Relaxed surfaces of PrCuGa2 (Cmcm)

Miller indices refer to the conventional cell with roughly a = 4.2 Å, b = 17.6 Å, c = 4.2 Å. A slab's termination, or an adsorbate's site, needn't be the most stable one. Unless it was free, the lattice is the bulk crystal's, which may come from another functional.

A (131) slab with H added as an adsorbate (8 Cu, 16 Ga, 1 H and 8 Pr atoms), relaxed in RPBE with the first 16 atoms held:
33
Lattice="6.1139 0 0 1.5124 9.9959 0 0 0 25.2048" pbc="T T F"
Cu 5.354 4.688 6.863
Ga 7.13 8.756 6.999
Ga 3.723 2.859 7.246
Pr 2.284 5.878 7.173
Ga 0.897 2.874 7.288
Ga 5.334 7.03 7.524
Pr 3.865 9.943 7.533
Cu 5.372 1.044 7.863
Cu 2.317 3.401 9.36
Ga 3.799 7.503 9.572
Pr 5.357 4.495 9.822
Ga 0.732 1.523 9.895
Ga 3.9 1.532 9.9
Pr 6.843 8.584 10.259
Ga 2.333 5.577 10.393
Cu 3.818 9.696 10.747
Cu 5.385 1.875 11.953
Ga 6.881 5.976 12.33
Pr 2.347 2.983 12.438
Ga 3.82 0.041 12.802
Ga 0.854 0.058 12.8
Pr 3.855 7.097 12.904
Ga 5.389 4.061 13.123
Cu 6.915 8.163 13.316
Cu 2.359 0.472 14.843
Pr 5.447 1.673 15.177
Ga 3.888 4.61 15.161
Ga 2.183 8.689 15.424
Pr 6.943 5.641 15.529
Ga 5.554 8.713 15.458
Ga 2.321 2.726 15.661
Cu 3.879 6.934 15.857
H 0.87 3.32 16.446

A (131) slab with H added as an adsorbate (8 Cu, 16 Ga, 1 H and 8 Pr atoms), relaxed in RPBE with the first 16 atoms held:
33
Lattice="6.1139 0 0 1.5124 9.9959 0 0 0 25.2048" pbc="T T F"
Cu 5.354 4.688 6.863
Ga 7.13 8.756 6.999
Ga 3.723 2.859 7.246
Pr 2.284 5.878 7.173
Ga 0.897 2.874 7.288
Ga 5.334 7.03 7.524
Pr 3.865 9.943 7.533
Cu 5.372 1.044 7.863
Cu 2.317 3.401 9.36
Ga 3.799 7.503 9.572
Pr 5.357 4.495 9.822
Ga 0.732 1.523 9.895
Ga 3.9 1.532 9.9
Pr 6.843 8.584 10.259
Ga 2.333 5.577 10.393
Cu 3.818 9.696 10.747
Cu 5.37 1.867 11.937
Ga 6.882 6.001 12.309
Pr 2.368 2.985 12.45
Ga 3.784 0.049 12.8
Ga 0.819 0.056 12.806
Pr 3.848 7.101 12.918
Ga 5.409 4.068 13.068
Cu 6.875 8.172 13.341
Cu 2.288 0.49 14.843
Pr 5.271 1.683 15.168
Ga 3.803 4.574 15.167
Pr 6.819 5.667 15.513
Ga 2.096 8.726 15.461
Ga 5.469 8.707 15.473
Ga 1.961 2.781 15.623
Cu 3.76 6.942 15.843
H 5.096 3.929 16.18

A (131) slab with S added as an adsorbate (8 Cu, 16 Ga, 8 Pr and 1 S atoms), relaxed in RPBE with the first 16 atoms held:
33
Lattice="6.1139 0 0 1.5124 9.9959 0 0 0 25.2048" pbc="T T F"
Cu 5.354 4.688 6.863
Ga 7.13 8.756 6.999
Ga 3.723 2.859 7.246
Pr 2.284 5.878 7.173
Ga 0.897 2.874 7.288
Ga 5.334 7.03 7.524
Pr 3.865 9.943 7.533
Cu 5.372 1.044 7.863
Cu 2.317 3.401 9.36
Ga 3.799 7.503 9.572
Pr 5.357 4.495 9.822
Ga 0.732 1.523 9.895
Ga 3.9 1.532 9.9
Pr 6.843 8.584 10.259
Ga 2.333 5.577 10.393
Cu 3.818 9.696 10.747
Cu 5.378 1.866 11.953
Ga 6.887 5.954 12.342
Pr 2.329 2.97 12.467
Ga 3.826 0.033 12.793
Ga 0.844 0.053 12.804
Pr 3.858 7.099 12.884
Ga 5.391 4.045 13.109
Cu 6.907 8.151 13.306
Cu 2.359 0.465 14.817
Ga 3.759 4.636 14.976
Pr 5.469 1.676 15.272
Ga 2.167 8.666 15.407
Ga 5.54 8.712 15.456
Pr 6.88 5.61 15.639
Cu 3.862 6.927 15.838
Ga 2.427 2.654 15.858
S 0.658 3.291 17.218

A (131) slab with S added as an adsorbate (8 Cu, 16 Ga, 8 Pr and 1 S atoms), relaxed in RPBE with the first 16 atoms held:
33
Lattice="6.1139 0 0 1.5124 9.9959 0 0 0 25.2048" pbc="T T F"
Cu 5.354 4.688 6.863
Ga 7.13 8.756 6.999
Ga 3.723 2.859 7.246
Pr 2.284 5.878 7.173
Ga 0.897 2.874 7.288
Ga 5.334 7.03 7.524
Pr 3.865 9.943 7.533
Cu 5.372 1.044 7.863
Cu 2.317 3.401 9.36
Ga 3.799 7.503 9.572
Pr 5.357 4.495 9.822
Ga 0.732 1.523 9.895
Ga 3.9 1.532 9.9
Pr 6.843 8.584 10.259
Ga 2.333 5.577 10.393
Cu 3.818 9.696 10.747
Cu 5.371 1.869 11.939
Ga 6.878 5.98 12.322
Pr 2.358 2.996 12.418
Ga 0.802 0.056 12.808
Ga 3.786 0.066 12.807
Pr 3.836 7.114 12.913
Ga 5.436 4.044 13.113
Cu 6.86 8.162 13.316
Cu 2.283 0.454 14.835
Ga 3.754 4.656 15.11
Pr 5.243 1.716 15.287
Ga 2.015 2.748 15.475
Ga 5.472 8.709 15.452
Ga 2.052 8.761 15.454
Pr 6.771 5.662 15.601
Cu 3.721 7.009 15.834
S 5.044 3.946 17.026

A (131) slab (8 Cu, 16 Ga and 8 Pr atoms), relaxed in RPBE with the first 16 atoms held:
32
Lattice="6.1139 0 0 1.5124 9.9959 0 0 0 25.2048" pbc="T T F"
Cu 5.354 4.688 6.863
Ga 7.13 8.756 6.999
Ga 3.723 2.859 7.246
Pr 2.284 5.878 7.173
Ga 0.897 2.874 7.288
Ga 5.334 7.03 7.524
Pr 3.865 9.943 7.533
Cu 5.372 1.044 7.863
Cu 2.317 3.401 9.36
Ga 3.799 7.503 9.572
Pr 5.357 4.495 9.822
Ga 0.732 1.523 9.895
Ga 3.9 1.532 9.9
Pr 6.843 8.584 10.259
Ga 2.333 5.577 10.393
Cu 3.818 9.696 10.747
Cu 5.383 1.879 11.954
Ga 6.877 5.999 12.32
Pr 2.358 2.991 12.448
Ga 0.849 0.061 12.802
Ga 3.787 0.052 12.794
Pr 3.847 7.079 12.881
Ga 5.396 4.074 13.13
Cu 6.881 8.181 13.346
Cu 2.324 0.529 14.84
Pr 5.339 1.621 15.162
Ga 3.858 4.535 15.166
Ga 2.198 8.687 15.414
Pr 6.923 5.702 15.533
Ga 5.476 8.706 15.473
Ga 2.062 2.813 15.705
Cu 3.853 6.872 15.843
